Relaxed structures: MgAl2Se2Te2

In MgAl2Se2Te2, every Al atom was replaced by Sc or In. Each began in the structure of MgAl2Se2Te2, and the atoms and the lattice relaxed within its symmetry.

MgAl2Se2Te2 (C2), relaxed in PBEsol (VASP):
{"group": "C2", "cell": {"a": 8.323, "b": 11.068, "c": 5.913, "beta": 133.11}, "sites": [["Al", "2a", 0, 0.5068, 0], ["Al", "2b", 0, 0.2711, 0.5], ["Mg", "2a", 0, 0.0003, 0], ["Se", "4c", 0.2287, 0.3765, 0.9901], ["Te", "4c", 0.2213, 0.6505, 0.4818]]}

MgAl2Se2Te2 (C2), relaxed in r2SCAN (VASP):
{"group": "C2", "cell": {"a": 8.385, "b": 11.193, "c": 5.961, "beta": 133.13}, "sites": [["Al", "2a", 0, 0.5063, 0], ["Al", "2b", 0, 0.2715, 0.5], ["Mg", "2a", 0, 0.0003, 0], ["Se", "4c", 0.223, 0.38, 0.9785], ["Te", "4c", 0.2276, 0.6472, 0.481]]}

MgAl2Se2Te2 (C2), relaxed in SCAN (VASP):
{"group": "C2", "cell": {"a": 8.367, "b": 11.17, "c": 5.952, "beta": 133.12}, "sites": [["Al", "2a", 0, 0.5063, 0], ["Al", "2b", 0, 0.2716, 0.5], ["Mg", "2a", 0, 0.0003, 0], ["Se", "4c", 0.2235, 0.3797, 0.9792], ["Te", "4c", 0.2271, 0.6474, 0.4814]]}

MgSc2Se2Te2 (C2), relaxed in PBEsol (VASP):
{"group": "C2", "cell": {"a": 8.564, "b": 11.863, "c": 6.049, "beta": 133.42}, "sites": [["Mg", "2a", 0, 0.9944, 0], ["Sc", "2a", 0, 0.5, 0], ["Sc", "2b", 0, 0.2285, 0.5], ["Se", "4c", 0.2499, 0.6185, 0.9993], ["Te", "4c", 0.233, 0.8539, 0.5104]]}

MgSc2Se2Te2 (C2), relaxed in r2SCAN (VASP):
{"group": "C2", "cell": {"a": 8.636, "b": 12.173, "c": 6.146, "beta": 133.49}, "sites": [["Mg", "2a", 0, 0.9953, 0], ["Sc", "2a", 0, 0.4985, 0], ["Sc", "2b", 0, 0.228, 0.5], ["Se", "4c", 0.2438, 0.1145, 0.9878], ["Te", "4c", 0.238, 0.8585, 0.5051]]}

MgIn2Se2Te2 (C2), relaxed in PBEsol (VASP):
{"group": "C2", "cell": {"a": 8.484, "b": 11.859, "c": 6.022, "beta": 133.63}, "sites": [["In", "2a", 0, 0.5097, 0], ["In", "2b", 0, 0.2675, 0.5], ["Mg", "2a", 0, 0.9999, 0], ["Se", "4c", 0.2416, 0.8769, 0.9764], ["Te", "4c", 0.2196, 0.6507, 0.5086]]}

MgIn2Se2Te2 (C2), relaxed in SCAN (VASP):
{"group": "C2", "cell": {"a": 8.551, "b": 11.948, "c": 6.077, "beta": 133.51}, "sites": [["In", "2a", 0, 0.5107, 0], ["In", "2b", 0, 0.268, 0.5], ["Mg", "2a", 0, 0.9988, 0], ["Se", "4c", 0.2476, 0.8799, 0.9883], ["Te", "4c", 0.2268, 0.6476, 0.51]]}

MgSc2Se2Te2 (C2), held on the lattice of MgAl2Se2Te2, relaxed in HSE06 (VASP):
{"group": "C2", "cell": {"a": 8.368, "b": 11.189, "c": 5.952, "beta": 133.05}, "sites": [["Mg", "2a", 0, 0.0029, 0], ["Sc", "2a", 0, 0.5033, 0], ["Sc", "2b", 0, 0.2753, 0.5], ["Se", "4c", 0.2383, 0.8755, 0.9755], ["Te", "4c", 0.2219, 0.6499, 0.5029]]}

MgSc2Se2Te2 (C2), held on the lattice of MgAl2Se2Te2, relaxed in PBEsol (VASP):
{"group": "C2", "cell": {"a": 8.323, "b": 11.068, "c": 5.913, "beta": 133.11}, "sites": [["Mg", "2a", 0, 0.0033, 0], ["Sc", "2a", 0, 0.5017, 0], ["Sc", "2b", 0, 0.277, 0.5], ["Se", "4c", 0.2338, 0.8726, 0.9659], ["Te", "4c", 0.217, 0.6525, 0.4984]]}

MgSc2Se2Te2 (C2), held on the lattice of MgAl2Se2Te2, relaxed in r2SCAN (VASP):
{"group": "C2", "cell": {"a": 8.385, "b": 11.193, "c": 5.961, "beta": 133.13}, "sites": [["Mg", "2a", 0, 0.0024, 0], ["Sc", "2a", 0, 0.5029, 0], ["Sc", "2b", 0, 0.276, 0.5], ["Se", "4c", 0.2373, 0.876, 0.9744], ["Te", "4c", 0.2231, 0.6495, 0.5029]]}
